Relaxed structures from a DFT study of these cases:
- W on Ga's site with added H near the interface of amorphous HfO2 on amorphous InGa3Zn2O8
- W on Ga's site near the interface of amorphous HfO2 on amorphous InGa3Zn2O8

They can include metastable forms and reference structures, such as a clean host or a free molecule. Learned potentials proposed many of the starting structures, and made any amorphous part.

A periodic cell (Ga29HHf40In10O160WZn20, charge +1, net moment 1 μB), relaxed in r2SCAN:
261
Lattice="11 0 0 0 11 0 0 0 25.96" pbc="T T T"
O 6.351 8.346 0.004
Ga 0.914 4.822 0.2
O 0.668 1.299 0.345
Ga 1.849 9.322 0.536
O 4.552 5.716 0.739
O 4.292 10.963 0.655
O 0.618 7.979 0.794
O 3.489 8.431 0.908
Zn 4.787 1.861 0.985
O 10.304 5.798 0.951
In 9.761 2.42 1.077
O 7.712 9.934 1.34
Zn 7.302 0.829 1.72
O 1.862 5.468 1.7
O 7.208 5.838 1.714
Zn 7.108 7.938 1.795
In 9.802 9.796 1.831
O 1.048 10.325 1.914
Ga 1.417 1.26 2.106
O 6.238 2.589 2.138
Zn 5.732 4.546 2.076
Ga 4.516 9.742 2.087
O 3.172 1.992 2.171
Ga 0.529 6.739 2.275
O 9.074 7.752 2.326
O 0.607 3 2.365
O 9.364 0.841 2.458
Ga 8.92 5.57 2.527
In 3.487 6.735 2.459
O 8.914 3.687 2.551
Zn 2.657 3.801 2.706
O 5.247 8.044 2.86
O 5.774 0.023 2.969
O 1.718 7.829 3.167
O 4.263 4.863 3.382
O 3.353 10.129 3.471
Zn 7.571 2.822 3.622
O 10.605 5.762 3.565
Zn 4.06 0.972 3.695
Ga 1.51 9.641 3.715
Ga 0.18 4.03 3.873
O 1.174 0.72 4.041
O 10.311 9.614 3.988
O 8.183 6.017 4.288
In 10.078 0.771 4.488
In 9.074 7.914 4.48
Ga 6.744 10.605 4.452
O 1.909 4.228 4.569
Ga 5.465 7.845 4.709
O 7.112 8.845 4.691
O 7.998 0.953 4.899
O 3.466 6.861 4.867
O 10.246 2.925 5.013
O 6.625 3.505 5.109
Ga 3.477 5.015 5.159
O 3.675 1.933 5.255
Ga 7.213 5.15 5.537
O 1.627 9.324 5.587
O 5.868 6.374 5.696
O 5.839 0.199 5.948
In 1.894 1.203 5.994
Zn 5.057 2.86 6.141
Ga 2.756 8.012 6.084
O 4.572 8.652 6.343
O 10.79 0.301 6.531
O 9.724 7.87 6.456
Zn 0 9.297 6.645
Ga 7.405 1.098 6.722
Ga 10.437 3.354 6.784
O 4.072 4.478 6.847
Ga 4.717 10.351 7.1
O 1.059 2.624 7.291
O 10.473 5.108 7.258
O 7.883 5.171 7.286
Zn 5.612 7.144 7.403
O 3.015 10.999 7.412
O 9.055 2.289 7.529
O 6.259 2.281 7.574
Ga 9.056 6.605 7.613
O 2.032 7.416 7.673
O 8.248 10.72 7.701
Zn 0.911 5.87 8.117
Ga 9.856 0.585 8.151
O 7.335 7.611 8.21
In 7.673 3.556 8.645
O 0.376 9.776 8.624
O 5.725 10.397 8.631
Ga 4.195 4.589 8.762
Ga 7.359 9.393 8.801
O 4.52 6.574 8.897
Ga 2.176 10.277 8.897
Zn 1.738 2.493 9.01
Zn 5.416 1.468 9.204
O 3.73 2.814 9.219
O 10.185 6.881 9.182
Ga 2.831 7.347 9.404
O 2.305 5.43 9.49
O 5.998 4.548 9.617
O 3.461 9.124 9.562
Ga 10.596 8.668 9.93
O 1.96 0.693 10.021
O 9.87 0.928 9.975
O 7.151 1.983 10.037
O 8.811 9.286 10.008
In 6.267 6.58 10.221
O 8.857 4.114 10.451
O 6.338 8.764 10.521
Ga 9.567 5.818 10.646
O 1.349 7.899 10.601
O 0.947 3.069 10.671
Ga 4.802 9.838 10.73
O 4.833 0.672 10.885
Ga 8.278 0.877 10.954
Zn 0.44 0.346 11.102
O 8.145 6.8 11.142
Ga 1.714 4.685 11.155
In 3.285 1.977 11.285
Zn 7.131 3.462 11.465
O 0.079 5.463 11.619
Ga 7.931 8.688 11.644
O 3.358 4.051 11.723
O 10.729 9.489 11.729
O 5.085 6.586 11.94
In 10.162 3.107 12.079
O 7.84 10.572 12.203
H 1.89 9.812 12.304
O 8.218 2.046 12.467
O 4.433 9.355 12.467
Ga 4.608 4.994 12.627
W 1.227 8.215 12.56
O 10.816 1.145 12.723
O 6.049 3.881 12.92
O 2.208 6.51 12.943
O 2.671 1.12 13.04
Zn 9.733 10.517 13.137
Zn 5.643 8.037 13.206
O 1.01 3.668 13.312
O 10.697 7.523 13.294
O 7.58 8.121 13.376
O 9.483 4.504 13.594
Zn 3.326 10.357 13.597
Hf 0.276 5.536 13.811
Hf 7.111 0.993 14.065
Hf 1.246 1.875 14.221
O 2.07 8.577 14.322
O 4.373 5.174 14.485
Zn 8.327 6.836 14.6
O 5.288 1.891 14.769
O 8.691 10.936 14.75
Hf 3.244 6.871 14.852
O 4.981 7.912 15.03
Hf 5.909 3.87 15.057
O 10.412 2.397 15.198
O 7.711 2.568 15.159
O 0.534 0.061 15.281
O 1.667 5.63 15.33
O 6.108 10.577 15.287
O 7.353 5.254 15.463
O 3.196 10.577 15.523
O 10.132 5.881 15.556
O 2.41 2.509 15.682
Hf 9.197 4.011 15.673
Hf 9.819 0.76 16.142
O 7.956 7.815 16.25
Hf 1.496 9.512 16.245
Hf 4.648 0.702 16.312
Hf 6.214 8.845 16.451
O 2.667 7.634 16.692
O 10.995 8.062 16.728
O 5.529 3.983 17.024
Hf 0.731 6.181 17.046
O 0.103 3.98 17.056
Hf 1.955 3.085 17.467
O 10.267 10.327 17.538
O 8.504 4.316 17.572
O 5.494 7.27 17.639
O 6.113 1.236 17.657
O 4.918 9.874 17.745
Hf 6.89 5.686 17.752
Hf 9.182 8.463 17.787
O 9.465 1.791 17.872
O 3.614 1.862 17.947
O 7.558 9.726 17.921
O 2.304 5.003 18.025
O 2.26 10.028 17.959
O 1.052 1.626 18.535
Hf 3.681 8.149 18.465
O 8.267 6.843 18.721
Hf 5.416 2.873 18.8
Hf 10.038 3.636 18.835
O 10.779 5.765 18.858
O 1.687 7.593 19.09
Hf 6.57 0.018 19.287
Hf 10.211 0.425 19.262
Hf 2.793 0.442 19.388
O 6.119 4.832 19.377
O 10.149 8.427 19.599
O 3.865 6.52 19.722
O 7.039 2.133 19.836
Hf 1.82 5.691 19.943
O 4.759 0.938 20.026
O 0.853 3.855 20.143
O 3.432 9.473 20.117
O 8.866 4.514 20.189
O 0.875 10.764 20.238
O 8.488 10.831 20.166
O 9.944 2.11 20.448
O 4.283 3.441 20.413
Hf 9.492 6.468 20.441
Hf 0.95 8.767 20.611
O 6.25 9.754 20.954
O 2.447 1.625 21.11
Hf 4.79 5.328 21.154
O 0.426 6.745 21.304
Hf 7.718 3.265 21.351
O 8.135 7.671 21.355
Hf 0.643 2.341 21.508
O 2.697 5.552 21.755
Hf 8.191 9.618 21.843
Hf 4.47 9.034 21.884
Hf 4.299 2.008 22
O 6.678 4.885 21.967
O 5.372 7.165 22.034
O 10.345 9.463 21.978
O 2.358 8.399 22.14
O 9.154 5.614 22.422
O 6.304 2.127 22.516
O 4.292 10.956 22.525
O 4.301 3.957 22.893
Hf 7.287 6.648 22.946
O 8.768 2.786 22.999
O 0.526 3.507 23.095
Hf 1.69 6.732 23.096
O 0.488 0.94 23.197
O 7.277 8.681 23.514
O 8.741 10.745 23.527
Hf 10.745 10.159 23.789
Hf 9.682 4.393 23.919
O 3.213 1.703 24.016
O 0.372 8.183 23.969
O 4.332 8.907 24.027
Hf 7.151 2.167 24.431
O 3.164 6.337 24.406
O 0.364 5.771 24.524
O 5.85 5.931 24.473
Hf 1.311 2.177 24.645
Hf 3.958 10.847 24.554
O 6.107 0.281 24.698
O 8.564 6.468 24.699
Hf 4.192 4.453 24.781
O 1.938 10.259 24.928
O 8.078 3.879 25.123
Hf 7.543 9.942 25.168
O 5.461 2.971 25.406
Hf 10.24 7.338 25.403
Hf 4.688 7.43 25.365
O 10.728 3.47 25.52
O 2.376 3.809 25.47
O 9.658 9.387 25.543
Zn 7.243 5.455 25.82
O 8.248 1.224 25.896

A periodic cell (Ga29HHf40In10O160WZn20, net moment 2 μB), relaxed in r2SCAN:
261
Lattice="11 0 0 0 11 0 0 0 25.96" pbc="T T T"
Ga 0.912 4.819 0.204
O 0.674 1.299 0.336
Ga 1.854 9.317 0.533
O 4.292 10.963 0.643
O 4.553 5.711 0.722
O 0.646 7.953 0.766
O 10.303 5.791 0.943
O 3.497 8.431 0.899
Zn 4.79 1.86 0.991
In 9.759 2.423 1.077
O 7.709 9.937 1.33
Zn 7.307 0.833 1.724
O 1.866 5.467 1.695
O 7.206 5.844 1.709
Zn 7.11 7.943 1.799
In 9.799 9.803 1.833
O 1.041 10.32 1.898
Ga 1.415 1.26 2.104
O 6.246 2.589 2.125
Zn 5.744 4.545 2.094
Ga 4.519 9.745 2.084
O 3.171 1.993 2.162
Ga 0.529 6.739 2.269
O 9.086 7.755 2.308
O 0.602 3.005 2.353
O 9.36 0.845 2.453
O 8.904 3.688 2.54
Ga 8.917 5.569 2.529
In 3.486 6.738 2.465
Zn 2.665 3.8 2.706
O 5.25 8.047 2.85
O 5.77 0.025 2.963
O 1.714 7.835 3.154
O 4.266 4.869 3.374
O 3.344 10.13 3.455
Zn 7.58 2.806 3.629
O 10.605 5.76 3.557
Zn 4.054 0.969 3.697
Ga 1.501 9.644 3.713
Ga 0.185 4.03 3.873
O 1.174 0.724 4.026
O 10.32 9.617 3.978
O 8.178 6.026 4.277
In 10.079 0.773 4.493
In 9.083 7.918 4.479
Ga 6.744 10.612 4.451
O 1.915 4.233 4.556
Ga 5.471 7.854 4.706
O 7.12 8.85 4.672
O 7.995 0.967 4.891
O 3.458 6.864 4.86
O 10.242 2.932 5.008
O 6.61 3.517 5.087
O 3.674 1.937 5.249
Ga 3.482 5.019 5.161
Ga 7.211 5.155 5.53
O 1.629 9.328 5.583
O 5.864 6.379 5.69
O 5.845 0.196 5.951
In 1.895 1.202 5.998
Zn 5.058 2.863 6.138
Ga 2.76 8.018 6.087
O 4.577 8.655 6.34
O 10.796 0.305 6.531
O 9.727 7.878 6.456
Ga 7.41 1.101 6.725
Zn 0.007 9.301 6.655
Ga 10.439 3.36 6.783
O 4.072 4.478 6.849
Ga 4.721 10.352 7.107
O 10.47 5.121 7.244
O 1.068 2.643 7.286
O 7.875 5.177 7.279
O 3.019 0.001 7.42
Zn 5.618 7.146 7.403
O 9.06 2.292 7.531
O 6.26 2.287 7.571
Ga 9.059 6.606 7.611
O 2.035 7.429 7.68
O 8.253 10.722 7.705
Zn 0.918 5.874 8.102
Ga 9.861 0.59 8.159
O 7.338 7.614 8.219
In 7.675 3.562 8.641
O 0.374 9.785 8.636
O 5.725 10.4 8.643
Ga 4.197 4.585 8.763
Ga 7.362 9.398 8.806
O 4.526 6.572 8.901
Ga 2.179 10.278 8.904
Zn 1.736 2.484 9.008
Zn 5.412 1.466 9.203
O 3.73 2.809 9.229
O 10.189 6.884 9.187
Ga 2.837 7.348 9.41
O 2.305 5.431 9.486
O 5.999 4.539 9.644
O 3.462 9.126 9.58
Ga 10.594 8.669 9.935
O 1.964 0.692 10.037
O 9.861 0.935 9.989
O 7.147 1.982 10.031
O 8.809 9.293 10.024
In 6.274 6.58 10.223
O 8.859 4.114 10.464
O 6.339 8.763 10.537
Ga 9.569 5.821 10.645
O 1.351 7.904 10.616
O 0.933 3.065 10.67
Ga 4.806 9.841 10.741
O 4.85 0.674 10.907
Ga 8.262 0.871 10.955
Zn 0.431 0.351 11.103
Ga 1.707 4.68 11.134
O 8.15 6.801 11.161
In 3.292 1.974 11.29
Zn 7.103 3.464 11.446
O 0.084 5.468 11.627
O 3.341 4.05 11.738
Ga 7.93 8.686 11.655
O 10.731 9.492 11.741
O 5.088 6.586 11.949
In 10.147 3.106 12.067
O 7.832 10.574 12.22
H 1.892 9.814 12.323
O 8.196 2.046 12.471
O 4.433 9.357 12.481
Ga 4.6 4.995 12.625
W 1.225 8.218 12.568
O 10.808 1.148 12.733
O 6.042 3.882 12.925
O 2.21 6.52 12.96
O 2.67 1.123 13.051
Zn 9.727 10.517 13.136
Zn 5.642 8.035 13.209
O 1 3.664 13.325
O 10.697 7.522 13.309
O 7.578 8.126 13.393
O 9.48 4.504 13.602
Zn 3.317 10.358 13.599
Hf 0.277 5.532 13.81
Hf 7.111 0.993 14.056
Hf 1.238 1.876 14.218
O 2.065 8.582 14.34
O 4.369 5.173 14.491
Zn 8.332 6.834 14.598
O 5.285 1.89 14.769
O 8.686 10.937 14.757
Hf 3.241 6.87 14.854
O 4.979 7.911 15.038
Hf 5.906 3.87 15.051
O 10.405 2.394 15.209
O 7.706 2.571 15.158
O 0.531 0.059 15.292
O 1.667 5.626 15.335
O 6.104 10.575 15.292
O 7.348 5.256 15.469
O 3.196 10.578 15.532
O 10.132 5.879 15.563
O 2.405 2.505 15.687
Hf 9.194 4.009 15.668
Hf 9.815 0.756 16.146
Hf 1.496 9.51 16.244
Hf 4.649 0.703 16.309
O 7.953 7.809 16.255
Hf 6.213 8.843 16.45
O 2.665 7.628 16.7
O 10.993 8.061 16.732
O 5.527 3.98 17.024
Hf 0.73 6.18 17.045
O 0.103 3.976 17.06
Hf 1.954 3.081 17.469
O 10.262 10.323 17.545
O 8.504 4.312 17.572
O 5.494 7.268 17.643
O 6.113 1.233 17.658
Hf 6.889 5.683 17.746
Hf 9.18 8.459 17.789
O 4.921 9.869 17.753
O 9.462 1.786 17.879
O 7.558 9.723 17.923
O 3.614 1.86 17.95
O 2.305 5 18.026
O 2.262 10.022 17.962
O 1.051 1.619 18.535
Hf 3.681 8.147 18.465
O 8.267 6.838 18.721
Hf 5.416 2.872 18.799
Hf 10.036 3.632 18.833
O 10.778 5.763 18.858
O 1.686 7.59 19.093
Hf 6.568 0.014 19.287
Hf 10.211 0.42 19.266
Hf 2.794 0.438 19.387
O 6.118 4.83 19.375
O 10.148 8.424 19.599
O 3.863 6.516 19.723
O 7.039 2.131 19.834
Hf 1.819 5.688 19.942
O 4.759 0.934 20.026
O 0.853 3.851 20.138
O 3.431 9.47 20.119
O 8.865 4.511 20.186
O 0.877 10.761 20.241
O 8.486 10.83 20.167
O 4.283 3.438 20.412
Hf 9.492 6.464 20.44
O 9.942 2.107 20.451
Hf 0.951 8.764 20.613
O 6.251 9.751 20.955
O 2.448 1.625 21.107
Hf 4.789 5.324 21.156
O 0.425 6.741 21.302
O 8.135 7.668 21.35
Hf 7.718 3.263 21.35
Hf 0.642 2.339 21.507
O 2.694 5.546 21.753
Hf 8.194 9.614 21.842
Hf 4.47 9.031 21.885
Hf 4.297 2.008 22.003
O 6.678 4.882 21.964
O 5.374 7.163 22.029
O 10.347 9.463 21.975
O 2.357 8.394 22.141
O 9.154 5.61 22.414
O 6.304 2.123 22.509
O 4.289 10.954 22.52
O 4.303 3.958 22.892
Hf 7.29 6.644 22.945
O 8.766 2.787 22.998
O 0.523 3.509 23.088
Hf 1.687 6.725 23.098
O 0.487 0.939 23.192
O 7.286 8.676 23.512
O 8.746 10.742 23.521
Hf 10.75 10.154 23.79
Hf 9.677 4.397 23.924
O 3.21 1.7 24.007
O 0.364 8.176 23.958
O 4.336 8.906 24.023
Hf 7.149 2.163 24.429
O 3.169 6.34 24.396
O 0.363 5.767 24.519
O 5.856 5.93 24.464
Hf 1.309 2.179 24.641
Hf 3.955 10.844 24.552
O 6.107 0.275 24.683
O 8.57 6.449 24.69
Hf 4.195 4.455 24.787
O 1.936 10.249 24.916
O 8.075 3.874 25.125
Hf 7.546 9.945 25.167
O 5.458 2.964 25.393
Hf 10.24 7.337 25.404
Hf 4.693 7.428 25.368
O 10.726 3.466 25.512
O 2.374 3.811 25.459
O 9.662 9.384 25.537
Zn 7.239 5.451 25.82
O 8.249 1.214 25.881
O 6.361 8.34 25.953

A periodic cell (Ga29HHf40In10O160WZn20, charge +2), relaxed in r2SCAN:
261
Lattice="11 0 0 0 11 0 0 0 25.96" pbc="T T T"
Ga 0.894 4.9 0.18
O 0.638 1.405 0.45
Ga 1.849 9.363 0.547
O 4.386 10.942 0.642
O 4.557 5.732 0.748
O 0.604 8.029 0.794
Zn 4.851 1.847 0.937
O 3.483 8.451 0.908
O 10.294 5.842 0.959
In 9.719 2.438 1.054
O 7.718 9.947 1.341
O 1.859 5.575 1.663
O 7.237 5.845 1.716
Zn 7.317 0.835 1.758
Zn 7.138 7.945 1.782
In 9.806 9.823 1.858
O 1.035 10.355 1.927
Zn 5.746 4.56 2.036
O 3.216 1.963 2.087
Ga 4.561 9.761 2.099
Ga 1.434 1.303 2.166
O 6.231 2.608 2.152
Zn 2.713 3.836 2.316
Ga 0.492 6.803 2.285
O 9.113 7.788 2.342
In 3.486 6.798 2.434
O 9.379 0.87 2.469
O 0.827 3.13 2.549
O 8.906 3.666 2.54
Ga 8.944 5.537 2.546
O 5.306 8.072 2.829
O 5.807 0.045 3.005
O 1.693 7.864 3.205
O 4.168 4.77 3.298
O 3.369 10.182 3.453
Zn 7.542 2.868 3.644
O 10.621 5.772 3.578
Zn 4.116 1.041 3.657
Ga 1.532 9.688 3.709
O 1.17 0.73 4.047
Ga 0.366 4.141 4.045
O 10.283 9.652 4.057
O 8.175 6.024 4.286
In 10.062 0.813 4.504
In 9.064 7.919 4.494
Ga 6.732 10.603 4.51
O 3.623 6.902 4.7
Ga 5.501 7.805 4.696
O 7.112 8.843 4.747
O 7.977 0.975 4.929
O 10.333 2.952 5.038
O 1.817 4.644 5.134
Ga 3.639 5.028 5.083
O 3.663 2.079 5.161
O 6.652 3.551 5.169
Ga 7.298 5.185 5.626
O 1.661 9.355 5.582
O 5.858 6.315 5.731
Ga 2.76 7.971 5.929
O 5.802 0.21 5.996
In 1.939 1.228 5.951
Zn 5.06 2.865 6.169
O 4.549 8.647 6.304
O 9.773 7.806 6.452
Zn 10.972 9.309 6.533
O 10.786 0.331 6.556
Ga 7.378 1.132 6.739
Ga 10.447 3.256 6.837
O 3.985 4.476 6.886
Zn 1.704 5.072 7.136
Ga 4.664 10.316 7.108
O 1.173 2.665 7.283
O 8.11 5.191 7.316
O 2.992 0.056 7.38
O 10.771 4.968 7.356
O 2.091 7.071 7.374
Zn 5.477 7.151 7.407
O 6.256 2.313 7.611
O 9.049 2.263 7.571
Ga 9.579 6.365 7.556
O 8.184 10.711 7.703
Ga 9.813 0.535 8.164
O 7.034 7.673 8.373
O 0.294 9.671 8.569
In 7.685 3.574 8.679
O 5.615 10.393 8.707
Ga 4.236 4.51 8.839
Ga 7.277 9.421 8.798
Ga 2.081 10.199 8.765
O 4.476 6.491 8.945
Zn 1.841 2.301 8.983
Ga 2.706 7.143 9.147
O 3.376 8.983 9.234
Zn 5.416 1.426 9.29
O 3.811 2.693 9.27
O 2.35 5.171 9.268
O 10.084 6.931 9.286
O 6.028 4.545 9.666
Ga 10.397 8.696 9.89
O 2.017 0.542 9.993
O 9.86 0.883 9.986
O 7.143 1.935 10.061
O 8.656 9.383 10.086
In 6.251 6.639 10.194
O 8.855 4.111 10.488
Ga 4.617 9.767 10.493
O 1.539 7.615 10.615
O 1.001 2.856 10.68
Ga 9.536 5.829 10.712
O 6.161 8.78 10.792
Ga 1.683 4.555 10.892
O 4.795 0.517 11.019
Ga 8.271 0.828 10.988
Zn 0.468 0.381 11.074
O 8.095 6.817 11.231
In 3.273 1.892 11.344
Zn 7.105 3.457 11.467
O 0.124 5.307 11.575
O 10.97 9.456 11.585
O 3.304 4.017 11.677
Ga 7.829 8.708 11.732
O 5.068 6.625 12.022
In 10.166 3.061 12.07
H 4.048 8.124 12.132
O 3.558 8.984 12.053
O 7.902 10.562 12.319
W 1.314 8.08 12.41
O 8.202 2.045 12.474
Ga 4.482 4.996 12.627
O 10.805 1.082 12.73
O 6.019 3.99 12.88
O 2.618 0.872 13.016
O 2.346 6.457 12.998
O 10.808 7.44 13.188
Zn 9.801 10.438 13.186
O 1.087 3.553 13.371
Zn 6.039 7.409 13.484
O 7.775 8.116 13.512
O 9.595 4.446 13.6
Zn 3.275 10.149 13.659
Hf 0.418 5.439 13.766
Hf 7.148 0.971 14.094
Hf 1.257 1.755 14.216
O 2.014 8.577 14.261
O 4.435 5.242 14.506
O 5.312 1.969 14.662
Zn 8.636 6.905 14.74
O 8.695 10.901 14.819
Hf 3.263 6.898 14.886
O 4.971 8.029 14.924
Hf 5.999 3.92 15.006
O 7.764 2.573 15.167
O 10.493 2.353 15.254
O 6.029 10.652 15.291
O 0.521 10.997 15.266
O 7.434 5.288 15.399
O 1.734 5.582 15.359
O 10.212 5.899 15.493
O 3.261 10.478 15.558
O 2.579 2.272 15.663
Hf 9.255 4.001 15.661
Hf 9.819 0.746 16.188
Hf 4.509 0.916 16.192
O 7.894 7.784 16.327
Hf 1.471 9.504 16.291
Hf 6.196 8.938 16.482
O 2.641 7.665 16.698
O 10.957 8.059 16.724
O 0.101 4.019 17.02
O 5.562 4.006 16.963
Hf 0.743 6.192 17.049
Hf 1.95 3.088 17.376
O 8.54 4.372 17.541
O 5.443 7.262 17.53
O 5.981 1.25 17.596
O 10.345 10.344 17.571
Hf 6.914 5.746 17.702
Hf 9.178 8.498 17.811
O 7.605 9.833 17.833
O 9.438 1.805 17.889
O 5 9.8 17.944
O 3.583 1.951 17.984
O 2.296 4.97 18.047
O 2.271 10.1 17.955
O 1.032 1.736 18.518
Hf 3.69 8.163 18.484
O 8.255 6.889 18.746
Hf 5.405 2.933 18.764
Hf 10.054 3.662 18.837
O 10.779 5.786 18.843
O 1.678 7.608 19.076
Hf 6.48 0.023 19.238
Hf 10.15 0.446 19.302
O 6.108 4.89 19.322
Hf 2.76 0.504 19.402
O 10.154 8.456 19.6
O 3.873 6.559 19.72
O 7.007 2.154 19.779
O 4.717 0.957 20.035
Hf 1.81 5.707 19.953
O 3.337 9.498 20.145
O 8.427 10.837 20.142
O 0.786 3.921 20.228
O 8.856 4.538 20.165
O 0.849 10.823 20.231
O 4.304 3.475 20.408
Hf 9.493 6.494 20.446
O 9.915 2.135 20.465
Hf 0.975 8.81 20.602
O 6.208 9.77 20.939
O 2.418 1.688 21.128
Hf 4.803 5.359 21.143
Hf 7.713 3.27 21.313
O 0.433 6.79 21.297
O 8.13 7.697 21.353
Hf 0.613 2.378 21.552
O 2.703 5.593 21.751
Hf 8.149 9.644 21.832
O 6.69 4.909 21.937
Hf 4.441 9.066 21.89
Hf 4.293 2.043 21.99
O 5.361 7.193 22.043
O 10.323 9.514 21.957
O 2.341 8.438 22.167
O 9.165 5.644 22.412
O 6.306 2.152 22.487
O 4.262 10.991 22.527
O 4.301 3.987 22.883
Hf 7.283 6.671 22.939
O 8.774 2.822 22.973
Hf 1.685 6.765 23.096
O 0.465 0.982 23.247
O 0.55 3.534 23.151
O 7.266 8.703 23.51
O 8.708 10.786 23.51
Hf 10.704 10.191 23.771
Hf 9.681 4.424 23.915
O 3.216 1.757 24.047
O 0.366 8.23 23.971
O 4.315 8.938 24.034
Hf 7.166 2.18 24.401
O 3.159 6.349 24.41
O 0.353 5.819 24.518
O 5.847 5.94 24.475
Hf 3.962 10.885 24.558
O 6.11 0.316 24.659
Hf 1.315 2.198 24.698
O 8.565 6.483 24.687
Hf 4.196 4.469 24.77
O 1.939 10.357 24.976
O 8.091 3.888 25.12
Hf 7.528 9.967 25.17
O 5.486 3 25.388
Hf 10.225 7.388 25.401
Hf 4.689 7.454 25.357
O 10.725 3.52 25.544
O 2.385 3.839 25.549
O 9.634 9.421 25.524
Zn 7.255 5.47 25.815
O 8.23 1.237 25.898
O 6.361 8.354 25.952
